Relaxed structures: CoSn2 with Sb on 8 of 16 Sn sites

The cell and atoms relaxed within their starting symmetry. The learned potential PET-MAD chose the sites of any additives.

The crystal (Co4Sb4Sn4), relaxed in r2SCAN:
{"group": "Ama2", "cell": {"a": 5.63, "b": 8.904, "c": 8.894}, "sites": [["Co", "4a", 0, 0, 0.0043], ["Co", "4a", 0, 0, 0.4953], ["Sb", "4b", 0.25, 0.2496, 0.0825], ["Sb", "4b", 0.25, 0.413, 0.7498], ["Sn", "4b", 0.25, 0.0775, 0.7502], ["Sn", "4b", 0.25, 0.2498, 0.418]]}
